Relaxed point defects in BiNbO4 (P-1)

Each is one defect in a periodic cell, named by the atoms that it adds and removes. Nearby atoms may have rearranged, and its site needn't be the most stable one. Unless it was free, the lattice is the bulk crystal's, which may come from another functional.

One interstitial Zn atom (Bi12Nb12O48Zn, charge +2), loosely relaxed in r2SCAN:
73
Lattice="5.5371 -7.927 0.0906 5.5103 -1.987 -7.718 11.0714 7.1003 0.1116" pbc="T T T"
O 10.093 -7.195 -7.269
O 9.932 0.421 -7.302
O 15.477 0.14 -7.219
Bi 12.136 -0.753 -7.087
Bi 6.707 -0.566 -6.761
O 8.442 -3.198 -6.693
O 14.153 -3.638 -6.575
Bi 17.78 -1.027 -6.592
O 14.072 4.124 -6.598
Nb 6.846 -4.278 -6.353
O 5.778 -2.537 -6.386
Nb 12.52 -4.59 -6.283
O 11.496 -2.739 -6.296
Nb 12.478 3.137 -6.264
O 16.952 -3.045 -6.205
O 7.83 -5.965 -5.925
O 13.304 1.375 -5.914
O 13.337 -6.295 -5.814
O 10.699 -5.161 -5.457
O 16.194 2.112 -5.384
O 10.679 2.481 -5.42
Nb 9.554 -6.64 -5.185
O 13.784 -1.155 -5.239
Nb 9.589 0.96 -5.186
O 19.352 -1.327 -5.083
O 8.185 -0.796 -5.13
Nb 14.981 0.673 -5.123
O 5.335 -0.194 -4.97
O 10.883 -0.478 -4.945
Bi 9.333 -2.575 -4.753
O 16.358 -0.758 -4.793
Bi 15.281 -2.832 -4.736
Bi 15.143 4.891 -4.72
Zn 12.205 -2.067 -4.517
O 7.423 -3.729 -4.272
O 12.971 -3.949 -4.154
O 12.993 3.603 -4.202
O 9.171 1.167 -3.354
O 9.203 -6.432 -3.348
O 14.609 0.941 -3.286
Bi 6.97 -7.712 -2.872
Bi 7.025 -0.031 -2.94
O 11.254 -2.399 -2.754
O 5.728 -2.042 -2.73
O 16.825 -2.637 -2.616
Bi 12.567 -0.066 -2.551
O 8.346 -1.751 -2.501
O 2.796 -1.47 -2.467
Nb 7.04 -3.488 -2.415
Nb 12.632 3.85 -2.379
O 5.926 -4.999 -2.22
Nb 12.636 -3.818 -2.241
O 13.786 -1.958 -2.231
O 11.527 2.296 -2.102
O 11.508 -5.3 -2
O 8.789 -4.187 -1.712
O 8.842 3.441 -1.707
O 14.357 3.183 -1.624
Nb 9.61 -5.937 -1.318
Nb 9.707 1.68 -1.288
O 16.314 -0.282 -1.22
O 5.281 0.285 -1.21
Nb 15.291 1.48 -1.217
O 10.809 -0.032 -1.128
O 8.062 -6.977 -0.992
O 8.104 0.625 -0.995
Bi 9.884 -2.022 -0.897
Bi 4.333 -1.692 -0.901
Bi 15.409 -2.24 -0.783
O 13.662 0.47 -0.783
O 6.63 -2.959 -0.364
O 12.09 -3.202 -0.275
O 12.105 4.365 -0.301

One interstitial Zn atom (Bi12Nb12O48Zn), loosely relaxed in r2SCAN:
73
Lattice="5.5371 -7.927 0.0906 5.5103 -1.987 -7.718 11.0714 7.1003 0.1116" pbc="T T T"
O 10.026 -7.234 -7.245
O 15.478 0.114 -7.183
O 9.997 0.283 -7.215
Bi 12.223 -8.494 -6.688
O 14.086 -3.429 -6.574
O 8.551 -3.252 -6.616
Bi 17.749 -1.07 -6.629
Bi 12.241 -0.743 -6.625
O 14.059 4.179 -6.599
Nb 12.468 -4.384 -6.375
O 5.843 -2.547 -6.371
Nb 6.968 -4.23 -6.324
O 11.368 -2.741 -6.315
Nb 12.468 3.197 -6.197
O 16.899 -3.045 -6.131
O 7.799 -6.029 -5.991
O 13.328 -6.164 -5.855
O 13.325 1.412 -5.86
O 10.66 2.444 -5.501
O 10.699 -5.209 -5.429
O 16.228 2.161 -5.394
Nb 9.453 -6.736 -5.164
O 8.246 -0.781 -5.21
Nb 9.493 0.999 -5.192
O 19.287 -1.34 -5.062
O 13.767 -1.048 -5.054
Nb 15.039 0.737 -5.095
O 5.235 -0.318 -4.966
O 16.361 -0.745 -4.769
O 10.874 -0.451 -4.832
Bi 9.593 -2.452 -4.685
Bi 15.146 4.854 -4.67
Bi 15.154 -2.725 -4.63
O 7.482 -3.867 -4.277
O 12.964 3.576 -4.183
O 12.895 -4.029 -4.102
Zn 11.872 -5.792 -3.887
O 9.068 -6.405 -3.355
O 9.197 1.181 -3.353
O 14.663 0.977 -3.271
Bi 6.952 -0.069 -2.877
Bi 6.932 -7.713 -2.801
O 5.588 -2.327 -2.79
Bi 12.485 -0.235 -2.746
O 16.785 -2.652 -2.589
O 11.312 -2.212 -2.645
O 2.798 -1.502 -2.578
Nb 7.048 -3.588 -2.473
O 8.51 -2.092 -2.521
O 13.888 -1.962 -2.287
Nb 12.592 3.82 -2.339
Nb 12.65 -3.642 -2.209
O 5.932 -5.14 -2.142
O 11.458 2.332 -2.086
O 11.237 -4.961 -2.008
O 8.796 3.451 -1.68
O 14.318 3.166 -1.585
O 5.204 0.264 -1.469
O 8.541 -4.41 -1.386
Nb 9.628 1.667 -1.263
Nb 9.584 -6 -1.197
O 10.727 -0.053 -1.172
Nb 15.219 1.42 -1.208
O 16.283 -0.348 -1.119
Bi 4.314 -1.696 -0.997
O 8.012 0.731 -0.989
O 2.527 0.759 -0.974
Bi 9.912 -2.078 -0.861
O 13.595 0.431 -0.853
Bi 9.907 5.625 -0.793
O 6.585 -2.825 -0.415
O 12.156 4.442 -0.311
O 12.168 -3.142 -0.23

One interstitial Zn atom (Bi12Nb12O48Zn, charge +1, atomic moments summing to 0.8 μB), loosely relaxed in r2SCAN:
73
Lattice="5.5371 -7.927 0.0906 5.5103 -1.987 -7.718 11.0714 7.1003 0.1116" pbc="T T T"
O 10.002 -7.224 -7.261
O 15.48 0.109 -7.182
O 9.918 0.357 -7.24
Bi 17.708 -1.09 -6.659
Bi 12.215 -8.444 -6.641
O 8.539 -3.224 -6.634
Bi 12.246 -0.744 -6.637
O 14.048 4.154 -6.591
O 14.102 -3.472 -6.543
O 5.812 -2.512 -6.373
Nb 12.476 -4.383 -6.349
Nb 6.933 -4.193 -6.326
O 11.371 -2.766 -6.307
O 16.879 -3.063 -6.155
Nb 12.455 3.177 -6.199
O 7.743 -6.006 -5.985
O 13.306 1.393 -5.864
O 13.238 -6.207 -5.715
O 10.645 2.444 -5.454
O 10.688 -5.23 -5.405
O 16.206 2.184 -5.393
Nb 9.393 -6.713 -5.21
O 8.219 -0.794 -5.163
Nb 9.492 0.992 -5.169
O 19.289 -1.349 -5.097
O 13.754 -1.06 -5.074
Nb 15.04 0.739 -5.109
O 5.263 -0.232 -4.961
O 10.844 -0.459 -4.853
O 16.354 -0.745 -4.782
Bi 9.576 -2.471 -4.704
Bi 15.136 4.885 -4.68
Bi 15.145 -2.737 -4.611
O 7.479 -3.812 -4.275
O 12.966 3.592 -4.189
O 12.915 -4.035 -4.095
Zn 11.911 -5.822 -3.941
O 9.112 -6.438 -3.378
O 14.654 0.96 -3.28
O 9.14 1.187 -3.327
O 5.691 -2.204 -2.754
Bi 12.503 -0.266 -2.768
Bi 6.997 -0.185 -2.785
Bi 18.005 -0.612 -2.715
O 16.794 -2.638 -2.593
O 11.285 -2.267 -2.633
O 8.443 -1.9 -2.496
O 2.802 -1.485 -2.545
Nb 7.085 -3.609 -2.447
O 13.886 -1.979 -2.296
Nb 12.59 3.823 -2.349
O 5.931 -5.084 -2.158
Nb 12.643 -3.667 -2.192
O 11.397 -5.179 -2.085
O 11.442 2.353 -2.084
O 8.75 -4.301 -1.611
O 14.324 3.167 -1.612
O 8.794 3.444 -1.635
O 5.203 0.229 -1.371
Nb 9.632 1.665 -1.268
Nb 9.616 -6.027 -1.223
O 16.289 -0.325 -1.154
O 10.776 -0.03 -1.172
Nb 15.198 1.406 -1.22
Bi 4.305 -1.759 -0.974
O 8.039 -7.051 -0.938
Bi 9.902 -2.033 -0.852
O 13.593 0.417 -0.869
O 8.059 0.628 -0.932
Bi 9.914 5.64 -0.801
O 6.66 -2.906 -0.385
O 12.152 4.468 -0.309
O 12.11 -3.194 -0.23
